Relaxed structures from a DFT study of AlClI2 adsorbed on Al/Co-terminated CoAl(110)

They can include metastable forms and reference structures, such as a clean host or a free molecule. Learned potentials proposed many of the starting structures, and made any amorphous part.

A slab (Al33ClCo32I2), relaxed in rev-vdW-DF2 with the first 32 atoms held:
68
Lattice="9.8332 0 0 -3.2777 9.2708 0 0 0 22.5" pbc="T T F"
Al 0 0 6
Co 2.458 0 6
Al 4.917 0 6
Co 7.375 0 6
Co -0.819 2.318 6
Al 1.639 2.318 6
Co 4.097 2.318 6
Al 6.555 2.318 6
Al -1.639 4.635 6
Co 0.819 4.635 6
Al 3.278 4.635 6
Co 5.736 4.635 6
Co -2.458 6.953 6
Al 0 6.953 6
Co 2.458 6.953 6
Al 4.917 6.953 6
Co 0.819 1.159 8.007
Al 3.278 1.159 8.007
Co 5.736 1.159 8.007
Al 8.194 1.159 8.007
Al 0 3.477 8.007
Co 2.458 3.477 8.007
Al 4.917 3.477 8.007
Co 7.375 3.477 8.007
Co -0.819 5.794 8.007
Al 1.639 5.794 8.007
Co 4.097 5.794 8.007
Al 6.555 5.794 8.007
Al -1.639 8.112 8.007
Co 0.819 8.112 8.007
Al 3.278 8.112 8.007
Co 5.736 8.112 8.007
Al 0 0 9.997
Al 4.917 0 10.037
Co 7.363 0.013 9.994
Al 1.644 2.314 9.991
Co 4.113 2.311 9.995
Al 6.562 2.327 10.025
Co 8.998 2.334 10.014
Co 0.799 4.644 10.014
Al 3.278 4.635 9.997
Co 5.756 4.626 10.014
Co -2.443 6.937 10.014
Al -0.007 6.944 10.025
Co 2.442 6.96 9.994
Al 4.911 6.957 9.991
Co -0.807 9.258 9.995
Al -1.639 4.636 10.082
Co 0.844 1.168 11.911
Co 2.458 3.45 11.911
Co 4.097 5.821 11.911
Co 5.711 8.103 11.911
Co 5.768 1.205 11.978
Co 0.787 8.066 11.978
Al 8.273 1.103 12.074
Al 3.276 1.16 12.094
Al 0.054 3.438 12.088
Al 4.838 3.533 12.074
Co 7.364 3.462 12.141
Al 1.718 5.738 12.074
Co -0.809 5.809 12.141
Al 6.5 5.833 12.087
Al 3.279 8.111 12.094
Al -1.718 8.168 12.074
Al 8.19 4.638 13.994
I 6.387 2.073 14.29
I 0.174 7.194 14.29
Cl 8.181 4.645 16.112

A slab (Al33ClCo32I2), relaxed in rev-vdW-DF2 with the first 32 atoms held:
68
Lattice="9.8332 0 0 -3.2777 9.2708 0 0 0 22.5" pbc="T T F"
Al 0 0 6
Co 2.458 0 6
Al 4.917 0 6
Co 7.375 0 6
Co -0.819 2.318 6
Al 1.639 2.318 6
Co 4.097 2.318 6
Al 6.555 2.318 6
Al -1.639 4.635 6
Co 0.819 4.635 6
Al 3.278 4.635 6
Co 5.736 4.635 6
Co -2.458 6.953 6
Al 0 6.953 6
Co 2.458 6.953 6
Al 4.917 6.953 6
Co 0.819 1.159 8.007
Al 3.278 1.159 8.007
Co 5.736 1.159 8.007
Al 8.194 1.159 8.007
Al 0 3.477 8.007
Co 2.458 3.477 8.007
Al 4.917 3.477 8.007
Co 7.375 3.477 8.007
Co -0.819 5.794 8.007
Al 1.639 5.794 8.007
Co 4.097 5.794 8.007
Al 6.555 5.794 8.007
Al -1.639 8.112 8.007
Co 0.819 8.112 8.007
Al 3.278 8.112 8.007
Co 5.736 8.112 8.007
Co 7.363 0.006 9.997
Al 9.819 0.008 10.029
Al 1.629 2.322 10.012
Co 4.101 2.314 9.995
Al 6.56 2.325 9.998
Co 9.011 2.314 10.004
Co 0.819 4.645 10.006
Al 3.287 4.624 10.027
Co 5.739 4.631 9.995
Al 8.187 4.644 10.029
Al 4.926 6.949 9.996
Co -2.442 6.951 9.997
Al 0.009 6.962 10.034
Co 2.451 6.953 10.01
Co -0.821 9.263 10.009
Al 1.64 9.25 10.029
Co 7.34 3.447 11.945
Co 4.144 5.801 11.932
Co 5.725 8.072 11.926
Co 0.81 1.222 12.005
Al 3.298 1.152 11.982
Co 5.744 1.171 11.955
Co 2.403 3.448 11.988
Al -0.075 3.527 12.047
Co -0.784 5.85 12.002
Al 8.182 1.125 12.148
Al 4.891 3.467 12.129
Al 1.724 5.752 12.069
Al 6.572 5.785 12.123
Co 0.825 8.112 12.137
Al 3.326 8.086 12.072
Al -1.717 8.167 12.057
Al 5.118 0.312 13.921
I 1.805 2.227 14.216
I -0.105 6.839 14.274
Cl 5.225 0.252 16.031
